Relaxed structures: Fm-3m ScS(100) on P63/mmc Ti2AlC(0001)

3 cells of ScS(100) on 5 of Ti2AlC(0001), with [001] along [1-100]; the film is strained by +1.6% and −2.3% in the plane and +0.3% along its normal. The learned potential PET-MAD placed the film on the substrate, for up to three pairs of terminations. DFT then relaxed up to 6 Å on each side of the interface, with the rest of the substrate held and the rest of the film rigid, and the same atoms of each slab alone.

The interface (10 Al, 10 C, 15 S, 15 Sc and 20 Ti atoms), relaxed in r2SCAN+rVV10:
70
Lattice="0 5.2862 0 -7.63 -2.6431 0 0 0 38.4" pbc="T T F"
Al -7.624 -0.883 7.09
Al -4.572 -0.883 7.09
Al -6.098 1.76 7.09
Al -3.046 1.76 7.09
Al -1.52 4.403 7.09
Ti -6.103 -1.762 9.322
Ti -7.629 0.881 9.322
Ti -4.577 0.881 9.322
Ti -1.525 0.881 9.322
Ti -3.051 3.524 9.322
C -6.103 -0.001 10.486
C -3.051 -0.001 10.486
C -7.629 2.642 10.486
C -4.577 2.642 10.486
C -1.525 2.642 10.486
Ti -7.629 -0.881 11.632
Ti -4.577 -0.881 11.632
Ti -6.103 1.762 11.632
Ti -3.051 1.762 11.632
Ti -1.525 4.405 11.632
Al -6.104 -1.762 13.881
Al -4.578 0.881 13.881
Al -1.526 0.881 13.881
Al -3.052 3.524 13.881
Al 0 3.524 13.881
Ti -6.102 1.769 16.148
Ti -7.626 -0.883 16.151
Ti -4.586 -0.872 16.153
Ti -3.039 1.771 16.154
Ti -1.524 4.412 16.153
C -6.087 0.004 17.307
C -3.04 0.017 17.299
C -7.626 2.642 17.285
C -1.536 2.649 17.313
C -4.581 2.66 17.297
Ti -7.624 0.856 18.386
Ti -4.538 0.911 18.432
Ti -3.092 3.555 18.436
Ti -6.114 -1.762 18.472
Ti -1.504 0.88 18.474
S -7.611 -0.567 20.492
S -2.515 -0.51 20.622
S -5.062 2.134 20.62
Sc -5.055 -0.522 21.063
Sc -7.602 2.138 21.056
Sc -2.528 2.122 21.068
Sc -7.603 -0.555 23.3
Sc -2.514 -0.499 23.297
Sc -5.065 2.146 23.296
S -5.058 -0.504 23.541
S -7.604 2.101 23.539
S -2.517 2.139 23.545
S -7.603 -0.517 26.073
Sc -5.06 -0.517 26.073
S -2.517 -0.517 26.073
Sc -7.603 2.126 26.073
S -5.06 2.126 26.073
Sc -2.517 2.126 26.073
S -5.063 -0.523 28.617
S -7.606 2.12 28.617
S -2.519 2.12 28.617
Sc -7.605 -0.523 28.704
Sc -2.518 -0.523 28.704
Sc -5.061 2.12 28.704
Sc -5.064 -0.521 31.079
Sc -7.607 2.122 31.079
Sc -2.52 2.122 31.079
S -7.607 -0.521 31.396
S -2.521 -0.521 31.396
S -5.064 2.122 31.396

The strained slab of Fm-3m ScS(100) alone (15 S and 15 Sc atoms), relaxed in r2SCAN+rVV10:
30
Lattice="0 5.2862 0 -7.63 -2.6431 0 0 0 24" pbc="T T F"
S -7.598 -0.496 6.632
S -2.511 -0.496 6.632
S -5.055 2.147 6.632
Sc -5.055 -0.496 6.983
Sc -7.598 2.147 6.983
Sc -2.512 2.148 6.983
Sc -7.597 -0.496 9.318
Sc -2.51 -0.496 9.318
Sc -5.053 2.147 9.318
S -5.053 -0.496 9.45
S -7.597 2.147 9.45
S -2.51 2.147 9.45
S -7.596 -0.492 12.003
Sc -5.053 -0.492 12.003
S -2.509 -0.492 12.003
Sc -7.596 2.151 12.003
S -5.053 2.151 12.003
Sc -2.509 2.151 12.003
S -5.055 -0.498 14.547
S -7.599 2.145 14.547
S -2.512 2.145 14.547
Sc -7.598 -0.497 14.633
Sc -2.511 -0.498 14.633
Sc -5.054 2.146 14.633
Sc -5.056 -0.496 17.008
Sc -7.6 2.147 17.008
Sc -2.513 2.147 17.008
S -7.6 -0.496 17.326
S -2.513 -0.496 17.326
S -5.057 2.147 17.326

The interface (10 Al, 10 C, 15 S, 15 Sc and 20 Ti atoms), relaxed in r2SCAN+rVV10:
70
Lattice="0 5.2862 0 -7.63 -2.6431 0 0 0 38.4" pbc="T T F"
Ti -7.629 -0.884 6.752
Ti -4.577 -0.883 6.752
Ti -6.103 1.76 6.752
Ti -3.051 1.76 6.752
Ti -1.525 4.403 6.752
C -6.102 -0.003 7.902
C -3.05 -0.003 7.902
C -7.628 2.64 7.902
C -4.576 2.64 7.902
C -1.524 2.64 7.902
Ti -6.101 -1.765 9.05
Ti -7.627 0.878 9.05
Ti -4.575 0.878 9.05
Ti -1.523 0.878 9.05
Ti -3.049 3.522 9.05
Al -4.578 -0.881 11.309
Al -6.104 1.762 11.309
Al -3.052 1.762 11.309
Al 0 1.762 11.309
Al -1.526 4.405 11.309
Ti -6.104 -1.765 13.582
Ti -4.581 0.879 13.582
Ti -1.528 0.879 13.582
Ti -3.054 3.512 13.582
Ti -0.001 3.511 13.581
C -6.109 -0.009 14.727
C -3.053 -0.001 14.722
C -0.006 -0.002 14.72
C -4.58 2.635 14.726
C -1.528 2.626 14.732
Ti -1.529 4.39 15.849
Ti -7.628 -0.891 15.898
Ti -4.57 -0.881 15.869
Ti -6.121 1.76 15.869
Ti -3.061 1.755 15.899
Al -4.731 0.829 18.138
Al -1.528 0.796 18.138
Al -5.937 -1.822 18.15
Al -3.036 3.571 18.174
Al -0.052 3.578 18.169
Sc -6.681 -0.421 20.671
Sc -4.143 2.258 20.675
Sc -1.595 4.649 20.773
S -4.149 -0.431 21.23
S -1.598 2.077 21.201
S -6.674 2.196 21.224
S -6.69 -0.47 23.711
Sc -4.145 -0.465 23.73
S -1.602 -0.487 23.712
Sc -6.69 2.174 23.729
S -4.144 2.176 23.711
Sc -1.6 2.156 23.728
Sc -6.689 -0.476 26.36
S -4.145 -0.476 26.36
Sc -1.602 -0.476 26.36
S -6.689 2.167 26.36
Sc -4.145 2.167 26.36
S -1.602 2.167 26.36
S -6.691 -0.482 28.903
S -1.605 -0.482 28.903
S -4.148 2.161 28.903
Sc -4.147 -0.481 28.99
Sc -6.69 2.162 28.99
Sc -1.603 2.162 28.99
Sc -6.692 -0.48 31.365
Sc -1.606 -0.479 31.365
Sc -4.149 2.164 31.365
S -4.149 -0.48 31.682
S -6.693 2.163 31.682
S -1.606 2.163 31.682
